Relaxed surfaces of AsMo5Ba6O24 (P-1)

Miller indices refer to the conventional cell with roughly a = 12.5 Å, b = 15.8 Å, c = 7.5 Å, alpha = 90.0°, beta = 119.9°, gamma = 108.4°. A slab's termination, or an adsorbate's site, needn't be the most stable one. Unless it was free, the lattice is the bulk crystal's, which may come from another functional.

A (001) slab with H2O added as an adsorbate (4 As, 24 Ba, 2 H, 20 Mo and 97 O atoms, net moment 4 μB), relaxed in r2SCAN with the first 96 atoms held:
147
Lattice="12.504 0 0 -4.9693 15.0404 0 0 0 27.4023" pbc="T T F"
O 2.028 2.359 6.749
O 9.504 4.945 6.749
O 11.635 0.25 6.8
O 1.666 5.206 6.774
O 4.443 7.281 6.787
O 9.177 7.792 6.809
O -0.481 9.862 6.799
O 4.278 10.164 6.75
O 6.96 12.439 6.78
O -0.766 12.714 6.764
O 2.148 14.827 6.873
O 7.312 2.626 6.978
Ba 3.118 0.023 7.628
Ba 10.456 2.557 7.656
Ba 0.634 7.552 7.706
Ba 8.076 10.121 7.736
Ba 3.15 12.521 7.679
As 6.884 1.141 7.791
Mo 1.827 3.773 7.767
Ba 5.619 4.995 7.76
Mo 9.348 6.35 7.786
Mo 4.388 8.738 7.764
Mo -0.621 11.301 7.79
Mo 6.832 13.859 7.797
O 5.349 1.309 8.443
O 0.297 3.623 8.693
O 3.334 3.928 8.733
O 7.836 6.166 8.736
O -1.63 6.452 8.726
O 2.88 8.7 8.74
O 5.937 8.815 8.653
O -2.136 11.203 8.744
O 0.905 11.433 8.729
O 5.309 13.709 8.743
O -4.136 13.974 8.713
O 8.191 1.449 8.855
O 2.091 1.324 9.786
O 11.58 1.255 9.825
O 9.546 3.832 9.845
O 4.59 6.346 9.839
O 9.133 8.741 9.827
O -0.818 13.821 9.794
O 2.161 13.805 9.847
O 6.554 3.818 9.947
O 1.612 6.248 9.864
O -0.386 8.872 9.854
O 4.297 11.188 9.938
O 7.138 11.392 9.917
Mo 0.594 1.296 10.752
Ba 4.361 2.502 10.822
Mo 3.109 6.288 10.823
Mo -1.888 8.81 10.805
As 5.738 11.453 10.822
Mo 0.654 13.806 10.788
Ba 9.349 0.024 10.912
Mo 8.08 3.811 10.855
Ba -0.675 5.03 10.852
Ba 6.855 7.565 10.863
Ba 1.903 10.06 10.886
Ba -3.125 12.6 10.89
O 5.639 0.249 11.745
O 5.544 9.97 11.703
O 0.635 2.739 11.778
O 3.144 4.827 11.818
O 8.106 5.274 11.848
O -1.874 7.361 11.819
O 3.093 7.74 11.833
O -1.95 10.26 11.814
O 0.624 12.36 11.807
O 5.63 12.804 11.788
O -4.335 14.91 11.786
O 8.117 2.365 11.869
O 0.574 8.985 13.034
O 10.641 1.09 13.088
O 5.598 3.61 13.069
O 10.566 3.989 13.083
O 0.586 6.077 13.054
O 5.548 6.523 13.084
O 8.056 8.612 13.124
O 8.057 11.481 13.117
O -1.908 13.586 13.115
O 3.098 14.031 13.096
O 3.147 1.381 13.199
O 3.052 11.101 13.157
Ba 6.788 1.291 14.017
Ba 1.836 3.786 14.039
Mo 0.611 7.539 14.047
Ba -0.658 11.326 13.99
Ba 6.847 13.791 14.013
Mo 10.579 2.541 14.097
Mo 5.583 5.063 14.08
Ba 9.366 6.32 14.051
Ba 4.33 8.849 14.08
Mo 3.068 12.585 14.114
As -2.016 14.938 14.08
Mo 8.097 10.054 14.15
O 4.395 0.166 14.963
O 9.077 2.485 15.049
O 7.076 5.112 15.042
O 2.129 7.549 14.969
O -3.416 15.005 14.985
O -0.442 2.614 15.074
O 4.101 5.016 15.064
O -0.853 7.529 15.059
O 6.605 10.024 15.117
O -2.889 10.096 15.08
O 1.559 12.592 15.061
O 4.537 12.589 15.106
O 0.437 9.959 16.12
O 10.821 0.159 16.154
O 5.805 2.667 16.15
O 10.326 4.912 16.189
O 0.858 5.193 16.159
O 5.345 7.462 16.216
O 8.397 7.701 16.187
O 7.868 12.43 16.202
O -1.585 12.705 16.151
O 2.8 14.992 16.179
O 2.754 2.54 16.26
O 3.302 10.107 16.351
Mo 9.304 0.076 17.108
Mo 4.309 2.616 17.14
Mo -0.647 5.017 17.12
Mo 6.883 7.576 17.143
As 1.811 10.225 17.09
Mo -3.101 12.553 17.111
Ba 0.605 1.235 17.163
Ba 8.059 3.806 17.193
Ba 3.081 6.352 17.151
Ba -1.816 8.795 17.243
Ba 0.569 13.884 17.205
Ba 5.559 11.312 17.324
O 1.454 8.734 17.93
O 4.437 1.186 18.147
O 9.181 1.516 18.1
O -0.47 3.577 18.1
O 4.256 4.069 18.123
O 7.039 6.14 18.135
O -2.918 11.124 18.111
O 1.643 11.558 18.08
O 4.462 13.711 18.14
O -3.226 13.975 18.126
O -0.791 6.427 18.152
O 6.768 8.99 18.165
H 3.013 11.252 19.19
O 3.857 10.838 19.483
H 3.891 10.923 20.437

A (001) slab with H2O added as an adsorbate (4 As, 24 Ba, 2 H, 20 Mo and 97 O atoms, net moment 4 μB), relaxed in r2SCAN with the first 96 atoms held:
147
Lattice="12.504 0 0 -4.9693 15.0404 0 0 0 27.4023" pbc="T T F"
O 2.028 2.359 6.749
O 9.504 4.945 6.749
O 11.635 0.25 6.8
O 1.666 5.206 6.774
O 4.443 7.281 6.787
O 9.177 7.792 6.809
O -0.481 9.862 6.799
O 4.278 10.164 6.75
O 6.96 12.439 6.78
O -0.766 12.714 6.764
O 2.148 14.827 6.873
O 7.312 2.626 6.978
Ba 3.118 0.023 7.628
Ba 10.456 2.557 7.656
Ba 0.634 7.552 7.706
Ba 8.076 10.121 7.736
Ba 3.15 12.521 7.679
As 6.884 1.141 7.791
Mo 1.827 3.773 7.767
Ba 5.619 4.995 7.76
Mo 9.348 6.35 7.786
Mo 4.388 8.738 7.764
Mo -0.621 11.301 7.79
Mo 6.832 13.859 7.797
O 5.349 1.309 8.443
O 0.297 3.623 8.693
O 3.334 3.928 8.733
O 7.836 6.166 8.736
O -1.63 6.452 8.726
O 2.88 8.7 8.74
O 5.937 8.815 8.653
O -2.136 11.203 8.744
O 0.905 11.433 8.729
O 5.309 13.709 8.743
O -4.136 13.974 8.713
O 8.191 1.449 8.855
O 2.091 1.324 9.786
O 11.58 1.255 9.825
O 9.546 3.832 9.845
O 4.59 6.346 9.839
O 9.133 8.741 9.827
O -0.818 13.821 9.794
O 2.161 13.805 9.847
O 6.554 3.818 9.947
O 1.612 6.248 9.864
O -0.386 8.872 9.854
O 4.297 11.188 9.938
O 7.138 11.392 9.917
Mo 0.594 1.296 10.752
Ba 4.361 2.502 10.822
Mo 3.109 6.288 10.823
Mo -1.888 8.81 10.805
As 5.738 11.453 10.822
Mo 0.654 13.806 10.788
Ba 9.349 0.024 10.912
Mo 8.08 3.811 10.855
Ba -0.675 5.03 10.852
Ba 6.855 7.565 10.863
Ba 1.903 10.06 10.886
Ba -3.125 12.6 10.89
O 5.639 0.249 11.745
O 5.544 9.97 11.703
O 0.635 2.739 11.778
O 3.144 4.827 11.818
O 8.106 5.274 11.848
O -1.874 7.361 11.819
O 3.093 7.74 11.833
O -1.95 10.26 11.814
O 0.624 12.36 11.807
O 5.63 12.804 11.788
O -4.335 14.91 11.786
O 8.117 2.365 11.869
O 0.574 8.985 13.034
O 10.641 1.09 13.088
O 5.598 3.61 13.069
O 10.566 3.989 13.083
O 0.586 6.077 13.054
O 5.548 6.523 13.084
O 8.056 8.612 13.124
O 8.057 11.481 13.117
O -1.908 13.586 13.115
O 3.098 14.031 13.096
O 3.147 1.381 13.199
O 3.052 11.101 13.157
Ba 6.788 1.291 14.017
Ba 1.836 3.786 14.039
Mo 0.611 7.539 14.047
Ba -0.658 11.326 13.99
Ba 6.847 13.791 14.013
Mo 10.579 2.541 14.097
Mo 5.583 5.063 14.08
Ba 9.366 6.32 14.051
Ba 4.33 8.849 14.08
Mo 3.068 12.585 14.114
As -2.016 14.938 14.08
Mo 8.097 10.054 14.15
O 4.391 0.165 14.968
O 7.081 5.096 15.039
O 2.133 7.531 14.956
O -3.418 15.002 14.983
O 9.079 2.486 15.051
O -0.444 2.614 15.078
O 4.107 4.995 15.065
O -0.856 7.519 15.06
O 6.601 10.03 15.116
O -2.889 10.102 15.077
O 1.561 12.588 15.054
O 4.537 12.562 15.112
O 0.499 9.93 16.019
O 10.829 0.152 16.156
O 5.814 2.62 16.161
O 10.317 4.902 16.21
O 0.822 5.198 16.167
O 5.392 7.432 16.157
O 8.418 7.729 16.208
O 7.854 12.422 16.199
O -1.593 12.692 16.158
O 2.823 14.958 16.175
O 2.749 2.553 16.266
O 3.333 10.004 16.503
Mo 9.317 0.053 17.114
Mo 4.309 2.596 17.143
Mo -0.661 5.001 17.137
Mo 6.887 7.584 17.134
As 1.787 10.209 17.117
Mo -3.112 12.537 17.111
Ba 0.622 1.222 17.159
Ba 8.028 3.795 17.2
Ba 3.098 6.363 17.184
Ba -1.757 8.811 17.237
Ba 0.575 13.868 17.221
Ba 5.566 11.32 17.28
O 1.272 8.733 17.893
O 1.566 11.568 18.031
O 9.175 1.493 18.104
O -0.47 3.556 18.106
O 4.301 4.04 18.132
O 7.041 6.15 18.129
O -2.937 11.106 18.106
O 4.497 13.681 18.141
O -3.241 13.956 18.13
O 4.401 1.163 18.15
O -0.822 6.404 18.209
O 6.687 9 18.15
H 0.678 6.359 19.244
O 1.6 6.143 19.497
H 1.535 5.396 20.097

A (001) slab (4 As, 24 Ba, 20 Mo and 96 O atoms, net moment 4 μB), relaxed in HSE06+D4 with the first 96 atoms held:
144
Lattice="12.504 0 0 -4.9693 15.0404 0 0 0 27.4023" pbc="T T F"
O 2.028 2.359 6.749
O 9.504 4.945 6.749
O 11.635 0.25 6.8
O 1.666 5.206 6.774
O 4.443 7.281 6.787
O 9.177 7.792 6.809
O -0.481 9.862 6.799
O 4.278 10.164 6.75
O 6.96 12.439 6.78
O -0.766 12.714 6.764
O 2.148 14.827 6.873
O 7.312 2.626 6.978
Ba 3.118 0.023 7.628
Ba 10.456 2.557 7.656
Ba 0.634 7.552 7.706
Ba 8.076 10.121 7.736
Ba 3.15 12.521 7.679
As 6.884 1.141 7.791
Mo 1.827 3.773 7.767
Ba 5.619 4.995 7.76
Mo 9.348 6.35 7.786
Mo 4.388 8.738 7.764
Mo -0.621 11.301 7.79
Mo 6.832 13.859 7.797
O 5.349 1.309 8.443
O 0.297 3.623 8.693
O 3.334 3.928 8.733
O 7.836 6.166 8.736
O -1.63 6.452 8.726
O 2.88 8.7 8.74
O 5.937 8.815 8.653
O -2.136 11.203 8.744
O 0.905 11.433 8.729
O 5.309 13.709 8.743
O -4.136 13.974 8.713
O 8.191 1.449 8.855
O 2.091 1.324 9.786
O 11.58 1.255 9.825
O 9.546 3.832 9.845
O 4.59 6.346 9.839
O 9.133 8.741 9.827
O -0.818 13.821 9.794
O 2.161 13.805 9.847
O 6.554 3.818 9.947
O 1.612 6.248 9.864
O -0.386 8.872 9.854
O 4.297 11.188 9.938
O 7.138 11.392 9.917
Mo 0.594 1.296 10.752
Ba 4.361 2.502 10.822
Mo 3.109 6.288 10.823
Mo -1.888 8.81 10.805
As 5.738 11.453 10.822
Mo 0.654 13.806 10.788
Ba 9.349 0.024 10.912
Mo 8.08 3.811 10.855
Ba -0.675 5.03 10.852
Ba 6.855 7.565 10.863
Ba 1.903 10.06 10.886
Ba -3.125 12.6 10.89
O 5.639 0.249 11.745
O 5.544 9.97 11.703
O 0.635 2.739 11.778
O 3.144 4.827 11.818
O 8.106 5.274 11.848
O -1.874 7.361 11.819
O 3.093 7.74 11.833
O -1.95 10.26 11.814
O 0.624 12.36 11.807
O 5.63 12.804 11.788
O -4.335 14.91 11.786
O 8.117 2.365 11.869
O 0.574 8.985 13.034
O 10.641 1.09 13.088
O 5.598 3.61 13.069
O 10.566 3.989 13.083
O 0.586 6.077 13.054
O 5.548 6.523 13.084
O 8.056 8.612 13.124
O 8.057 11.481 13.117
O -1.908 13.586 13.115
O 3.098 14.031 13.096
O 3.147 1.381 13.199
O 3.052 11.101 13.157
Ba 6.788 1.291 14.017
Ba 1.836 3.786 14.039
Mo 0.611 7.539 14.047
Ba -0.658 11.326 13.99
Ba 6.847 13.791 14.013
Mo 10.579 2.541 14.097
Mo 5.583 5.063 14.08
Ba 9.366 6.32 14.051
Ba 4.33 8.849 14.08
Mo 3.068 12.585 14.114
As -2.016 14.938 14.08
Mo 8.097 10.054 14.15
O 4.392 0.225 14.916
O 9.089 2.492 15.037
O 4.108 5.006 15.046
O 7.065 5.106 15.028
O -0.849 7.515 15.036
O 2.121 7.54 14.955
O 1.569 12.592 15.038
O -3.42 15.015 14.963
O -0.451 2.613 15.058
O 6.605 10.029 15.095
O -2.9 10.094 15.063
O 4.534 12.585 15.088
O 10.816 0.166 16.143
O 0.849 5.185 16.145
O 0.463 9.893 16.077
O -1.621 12.716 16.127
O 2.768 2.536 16.226
O 5.808 2.667 16.154
O 10.331 4.92 16.181
O 5.348 7.432 16.171
O 8.365 7.733 16.187
O 7.859 12.414 16.177
O 2.83 14.965 16.167
O 3.31 10.126 16.376
Mo 9.316 0.059 17.094
Ba 0.612 1.246 17.125
Mo 4.306 2.611 17.112
Mo -0.648 5.025 17.098
Ba 3.083 6.321 17.102
Mo 6.855 7.584 17.117
As 1.79 10.269 17.051
Mo -3.119 12.551 17.082
Ba 8.066 3.802 17.162
Ba -1.797 8.811 17.195
Ba 5.563 11.338 17.228
Ba 0.559 13.881 17.165
O 1.504 8.783 17.966
O 1.564 11.611 17.979
O 4.422 1.191 18.107
O 9.169 1.489 18.071
O -0.473 3.598 18.07
O 4.232 4.054 18.084
O 7.028 6.158 18.094
O -0.785 6.436 18.107
O 6.661 8.991 18.119
O -2.923 11.13 18.066
O 4.512 13.692 18.102
O -3.266 13.965 18.081

A (001) slab with H2O added as an adsorbate (4 As, 24 Ba, 2 H, 20 Mo and 97 O atoms, net moment 4 μB), relaxed in HSE06+D4 with the first 96 atoms held:
147
Lattice="12.504 0 0 -4.9693 15.0404 0 0 0 27.4023" pbc="T T F"
O 2.028 2.359 6.749
O 9.504 4.945 6.749
O 11.635 0.25 6.8
O 1.666 5.206 6.774
O 4.443 7.281 6.787
O 9.177 7.792 6.809
O -0.481 9.862 6.799
O 4.278 10.164 6.75
O 6.96 12.439 6.78
O -0.766 12.714 6.764
O 2.148 14.827 6.873
O 7.312 2.626 6.978
Ba 3.118 0.023 7.628
Ba 10.456 2.557 7.656
Ba 0.634 7.552 7.706
Ba 8.076 10.121 7.736
Ba 3.15 12.521 7.679
As 6.884 1.141 7.791
Mo 1.827 3.773 7.767
Ba 5.619 4.995 7.76
Mo 9.348 6.35 7.786
Mo 4.388 8.738 7.764
Mo -0.621 11.301 7.79
Mo 6.832 13.859 7.797
O 5.349 1.309 8.443
O 0.297 3.623 8.693
O 3.334 3.928 8.733
O 7.836 6.166 8.736
O -1.63 6.452 8.726
O 2.88 8.7 8.74
O 5.937 8.815 8.653
O -2.136 11.203 8.744
O 0.905 11.433 8.729
O 5.309 13.709 8.743
O -4.136 13.974 8.713
O 8.191 1.449 8.855
O 2.091 1.324 9.786
O 11.58 1.255 9.825
O 9.546 3.832 9.845
O 4.59 6.346 9.839
O 9.133 8.741 9.827
O -0.818 13.821 9.794
O 2.161 13.805 9.847
O 6.554 3.818 9.947
O 1.612 6.248 9.864
O -0.386 8.872 9.854
O 4.297 11.188 9.938
O 7.138 11.392 9.917
Mo 0.594 1.296 10.752
Ba 4.361 2.502 10.822
Mo 3.109 6.288 10.823
Mo -1.888 8.81 10.805
As 5.738 11.453 10.822
Mo 0.654 13.806 10.788
Ba 9.349 0.024 10.912
Mo 8.08 3.811 10.855
Ba -0.675 5.03 10.852
Ba 6.855 7.565 10.863
Ba 1.903 10.06 10.886
Ba -3.125 12.6 10.89
O 5.639 0.249 11.745
O 5.544 9.97 11.703
O 0.635 2.739 11.778
O 3.144 4.827 11.818
O 8.106 5.274 11.848
O -1.874 7.361 11.819
O 3.093 7.74 11.833
O -1.95 10.26 11.814
O 0.624 12.36 11.807
O 5.63 12.804 11.788
O -4.335 14.91 11.786
O 8.117 2.365 11.869
O 0.574 8.985 13.034
O 10.641 1.09 13.088
O 5.598 3.61 13.069
O 10.566 3.989 13.083
O 0.586 6.077 13.054
O 5.548 6.523 13.084
O 8.056 8.612 13.124
O 8.057 11.481 13.117
O -1.908 13.586 13.115
O 3.098 14.031 13.096
O 3.147 1.381 13.199
O 3.052 11.101 13.157
Ba 6.788 1.291 14.017
Ba 1.836 3.786 14.039
Mo 0.611 7.539 14.047
Ba -0.658 11.326 13.99
Ba 6.847 13.791 14.013
Mo 10.579 2.541 14.097
Mo 5.583 5.063 14.08
Ba 9.366 6.32 14.051
Ba 4.33 8.849 14.08
Mo 3.068 12.585 14.114
As -2.016 14.938 14.08
Mo 8.097 10.054 14.15
O 4.388 0.228 14.92
O 9.091 2.497 15.039
O 4.114 4.998 15.048
O 7.067 5.1 15.028
O -0.848 7.516 15.042
O 2.117 7.538 14.954
O 1.57 12.593 15.037
O -3.422 15.017 14.96
O -0.453 2.617 15.061
O 6.606 10.031 15.095
O -2.9 10.098 15.064
O 4.531 12.575 15.092
O 0.46 9.932 16.044
O 10.815 0.169 16.14
O 0.812 5.191 16.143
O -1.628 12.721 16.127
O 2.761 2.55 16.24
O 5.81 2.639 16.15
O 10.323 4.922 16.211
O 5.38 7.441 16.16
O 8.389 7.734 16.189
O 7.854 12.415 16.182
O 2.834 14.962 16.167
O 3.304 10.087 16.42
Mo 9.318 0.06 17.095
Ba 0.619 1.233 17.116
Mo 4.309 2.594 17.114
Mo -0.657 5.014 17.115
Ba 3.103 6.331 17.147
Mo 6.875 7.588 17.116
As 1.773 10.273 17.058
Mo -3.122 12.549 17.085
Ba 8.036 3.797 17.165
Ba -1.782 8.821 17.19
Ba 5.556 11.327 17.235
Ba 0.558 13.881 17.161
O 1.359 8.795 17.919
O 1.563 11.621 17.98
O 4.408 1.167 18.102
O 9.168 1.49 18.072
O -0.464 3.582 18.074
O 4.279 4.023 18.101
O 7.04 6.16 18.093
O 6.68 8.996 18.119
O -2.922 11.127 18.066
O 4.519 13.694 18.103
O -3.27 13.961 18.087
O -0.792 6.417 18.168
H 0.693 6.357 19.213
O 1.614 6.141 19.465
H 1.553 5.4 20.069

A (001) slab with H2O added as an adsorbate (4 As, 24 Ba, 2 H, 20 Mo and 97 O atoms, net moment 4 μB), relaxed in HSE06+D4 with the first 96 atoms held:
147
Lattice="12.504 0 0 -4.9693 15.0404 0 0 0 27.4023" pbc="T T F"
O 2.028 2.359 6.749
O 9.504 4.945 6.749
O 11.635 0.25 6.8
O 1.666 5.206 6.774
O 4.443 7.281 6.787
O 9.177 7.792 6.809
O -0.481 9.862 6.799
O 4.278 10.164 6.75
O 6.96 12.439 6.78
O -0.766 12.714 6.764
O 2.148 14.827 6.873
O 7.312 2.626 6.978
Ba 3.118 0.023 7.628
Ba 10.456 2.557 7.656
Ba 0.634 7.552 7.706
Ba 8.076 10.121 7.736
Ba 3.15 12.521 7.679
As 6.884 1.141 7.791
Mo 1.827 3.773 7.767
Ba 5.619 4.995 7.76
Mo 9.348 6.35 7.786
Mo 4.388 8.738 7.764
Mo -0.621 11.301 7.79
Mo 6.832 13.859 7.797
O 5.349 1.309 8.443
O 0.297 3.623 8.693
O 3.334 3.928 8.733
O 7.836 6.166 8.736
O -1.63 6.452 8.726
O 2.88 8.7 8.74
O 5.937 8.815 8.653
O -2.136 11.203 8.744
O 0.905 11.433 8.729
O 5.309 13.709 8.743
O -4.136 13.974 8.713
O 8.191 1.449 8.855
O 2.091 1.324 9.786
O 11.58 1.255 9.825
O 9.546 3.832 9.845
O 4.59 6.346 9.839
O 9.133 8.741 9.827
O -0.818 13.821 9.794
O 2.161 13.805 9.847
O 6.554 3.818 9.947
O 1.612 6.248 9.864
O -0.386 8.872 9.854
O 4.297 11.188 9.938
O 7.138 11.392 9.917
Mo 0.594 1.296 10.752
Ba 4.361 2.502 10.822
Mo 3.109 6.288 10.823
Mo -1.888 8.81 10.805
As 5.738 11.453 10.822
Mo 0.654 13.806 10.788
Ba 9.349 0.024 10.912
Mo 8.08 3.811 10.855
Ba -0.675 5.03 10.852
Ba 6.855 7.565 10.863
Ba 1.903 10.06 10.886
Ba -3.125 12.6 10.89
O 5.639 0.249 11.745
O 5.544 9.97 11.703
O 0.635 2.739 11.778
O 3.144 4.827 11.818
O 8.106 5.274 11.848
O -1.874 7.361 11.819
O 3.093 7.74 11.833
O -1.95 10.26 11.814
O 0.624 12.36 11.807
O 5.63 12.804 11.788
O -4.335 14.91 11.786
O 8.117 2.365 11.869
O 0.574 8.985 13.034
O 10.641 1.09 13.088
O 5.598 3.61 13.069
O 10.566 3.989 13.083
O 0.586 6.077 13.054
O 5.548 6.523 13.084
O 8.056 8.612 13.124
O 8.057 11.481 13.117
O -1.908 13.586 13.115
O 3.098 14.031 13.096
O 3.147 1.381 13.199
O 3.052 11.101 13.157
Ba 6.788 1.291 14.017
Ba 1.836 3.786 14.039
Mo 0.611 7.539 14.047
Ba -0.658 11.326 13.99
Ba 6.847 13.791 14.013
Mo 10.579 2.541 14.097
Mo 5.583 5.063 14.08
Ba 9.366 6.32 14.051
Ba 4.33 8.849 14.08
Mo 3.068 12.585 14.114
As -2.016 14.938 14.08
Mo 8.097 10.054 14.15
O 4.392 0.226 14.917
O 9.09 2.498 15.038
O 4.108 5.015 15.047
O 7.062 5.113 15.031
O -0.847 7.523 15.037
O 2.113 7.551 14.968
O 1.568 12.596 15.045
O -3.42 15.021 14.962
O -0.45 2.618 15.057
O 6.611 10.024 15.097
O -2.899 10.095 15.065
O 4.53 12.597 15.087
O 10.806 0.174 16.141
O 5.803 2.677 16.144
O 0.856 5.189 16.144
O 0.408 9.939 16.123
O -1.619 12.731 16.13
O 2.769 2.534 16.234
O 10.339 4.938 16.195
O 5.342 7.465 16.206
O 8.371 7.708 16.168
O 7.867 12.422 16.181
O 2.809 14.991 16.165
O 3.272 10.159 16.278
As 1.788 10.261 17.019
Mo 9.3 0.083 17.087
Ba 0.6 1.253 17.121
Mo 4.311 2.604 17.113
Mo -0.638 5.045 17.105
Ba 3.101 6.309 17.11
Mo 6.873 7.579 17.121
Mo -3.118 12.566 17.087
Ba 0.555 13.882 17.146
Ba 8.07 3.812 17.16
Ba -1.841 8.817 17.189
Ba 5.546 11.317 17.279
O 1.592 8.769 17.963
O 1.627 11.572 18.029
O 4.442 1.176 18.098
O 9.165 1.516 18.065
O -0.464 3.62 18.081
O 4.24 4.039 18.096
O 7.036 6.149 18.096
O -0.759 6.463 18.107
O 6.754 8.983 18.13
O -2.915 11.148 18.076
O 4.472 13.727 18.104
O -3.269 13.983 18.083
H 2.977 11.278 19.123
O 3.822 10.883 19.434
H 3.878 11.056 20.373
